Relaxed crystal structures

Y2MgCd (Fm-3m), relaxed in r2SCAN:
{"group": "Fm-3m", "cell": {"a": 7.537}, "sites": [["Y", "8c", 0.25, 0.25, 0.25], ["Mg", "4a", 0, 0, 0], ["Cd", "4b", 0.5, 0.5, 0.5]]}

Y2MgCd (Fm-3m), no spin, relaxed in r2SCAN:
{"group": "Fm-3m", "cell": {"a": 7.538}, "sites": [["Y", "8c", 0.25, 0.25, 0.25], ["Mg", "4a", 0, 0, 0], ["Cd", "4b", 0.5, 0.5, 0.5]]}

LuYMgCd (F-43m), relaxed in r2SCAN:
{"group": "F-43m", "cell": {"a": 7.441}, "sites": [["Y", "4c", 0.25, 0.25, 0.25], ["Lu", "4d", 0.75, 0.75, 0.75], ["Mg", "4a", 0, 0, 0], ["Cd", "4b", 0.5, 0.5, 0.5]]}

YFe2B2 (I4/mmm), no spin, relaxed in r2SCAN:
{"group": "I4/mmm", "cell": {"a": 3.611, "c": 9.347}, "sites": [["Y", "2a", 0, 0, 0], ["Fe", "4d", 0, 0.5, 0.25], ["B", "4e", 0, 0, 0.3347]]}

YRuSi (P4/nmm), no spin, relaxed in r2SCAN:
{"group": "P4/nmm", "origin": 2, "cell": {"a": 4.206, "c": 6.502}, "sites": [["Y", "2c", 0.25, 0.25, 0.681], ["Ru", "2a", 0.75, 0.25, 0], ["Si", "2c", 0.25, 0.25, 0.1865]]}

LuYMgHg (F-43m), relaxed in r2SCAN:
{"group": "F-43m", "cell": {"a": 7.388}, "sites": [["Y", "4c", 0.25, 0.25, 0.25], ["Lu", "4d", 0.75, 0.75, 0.75], ["Mg", "4a", 0, 0, 0], ["Hg", "4b", 0.5, 0.5, 0.5]]}

YScMgCd (F-43m), relaxed in r2SCAN:
{"group": "F-43m", "cell": {"a": 7.321}, "sites": [["Y", "4c", 0.25, 0.25, 0.25], ["Sc", "4d", 0.75, 0.75, 0.75], ["Mg", "4a", 0, 0, 0], ["Cd", "4b", 0.5, 0.5, 0.5]]}

Lu3YMg2Cd2 (P-4m2), relaxed in r2SCAN:
{"group": "P-4m2", "cell": {"a": 5.225, "c": 7.403}, "sites": [["Y", "1a", 0, 0, 0], ["Lu", "1b", 0.5, 0.5, 0], ["Lu", "1c", 0.5, 0.5, 0.5], ["Lu", "1d", 0, 0, 0.5], ["Mg", "2g", 0, 0.5, 0.2547], ["Cd", "2g", 0, 0.5, 0.744]]}
